Relaxed crystal structures

LuYHg2 (Fm-3m), relaxed in r2SCAN:
{"group": "Fm-3m", "cell": {"a": 7.325}, "sites": [["Lu", "4a", 0, 0, 0], ["Y", "4b", 0.5, 0.5, 0.5], ["Hg", "8c", 0.25, 0.25, 0.25]]}

SrLuPd2 (Fm-3m), relaxed in r2SCAN:
{"group": "Fm-3m", "cell": {"a": 7.08}, "sites": [["Lu", "4a", 0, 0, 0], ["Sr", "4b", 0.5, 0.5, 0.5], ["Pd", "8c", 0.25, 0.25, 0.25]]}

CaLuRh2 (Fm-3m), relaxed in r2SCAN:
{"group": "Fm-3m", "cell": {"a": 6.704}, "sites": [["Lu", "4a", 0, 0, 0], ["Ca", "4b", 0.5, 0.5, 0.5], ["Rh", "8c", 0.25, 0.25, 0.25]]}

LuAcAg2 (Fm-3m), relaxed in r2SCAN:
{"group": "Fm-3m", "cell": {"a": 7.537}, "sites": [["Lu", "4a", 0, 0, 0], ["Ac", "4b", 0.5, 0.5, 0.5], ["Ag", "8c", 0.25, 0.25, 0.25]]}

LuYPd2 (Fm-3m), relaxed in r2SCAN:
{"group": "Fm-3m", "cell": {"a": 6.916}, "sites": [["Lu", "4a", 0, 0, 0], ["Y", "4b", 0.5, 0.5, 0.5], ["Pd", "8c", 0.25, 0.25, 0.25]]}

LuAc2Mg (Fm-3m), relaxed in r2SCAN:
{"group": "Fm-3m", "cell": {"a": 8.299}, "sites": [["Lu", "4a", 0, 0, 0], ["Mg", "4b", 0.5, 0.5, 0.5], ["Ac", "8c", 0.25, 0.25, 0.25]]}

LaLuAg2 (Fm-3m), relaxed in r2SCAN:
{"group": "Fm-3m", "cell": {"a": 7.379}, "sites": [["Lu", "4a", 0, 0, 0], ["La", "4b", 0.5, 0.5, 0.5], ["Ag", "8c", 0.25, 0.25, 0.25]]}

La2LuMg (Fm-3m), relaxed in r2SCAN:
{"group": "Fm-3m", "cell": {"a": 8.012}, "sites": [["Lu", "4a", 0, 0, 0], ["Mg", "4b", 0.5, 0.5, 0.5], ["La", "8c", 0.25, 0.25, 0.25]]}

CaLuAg2 (Fm-3m), relaxed in r2SCAN:
{"group": "Fm-3m", "cell": {"a": 7.183}, "sites": [["Lu", "4a", 0, 0, 0], ["Ca", "4b", 0.5, 0.5, 0.5], ["Ag", "8c", 0.25, 0.25, 0.25]]}

LaLuCu2 (Fm-3m), relaxed in r2SCAN:
{"group": "Fm-3m", "cell": {"a": 7.036}, "sites": [["Lu", "4a", 0, 0, 0], ["La", "4b", 0.5, 0.5, 0.5], ["Cu", "8c", 0.25, 0.25, 0.25]]}
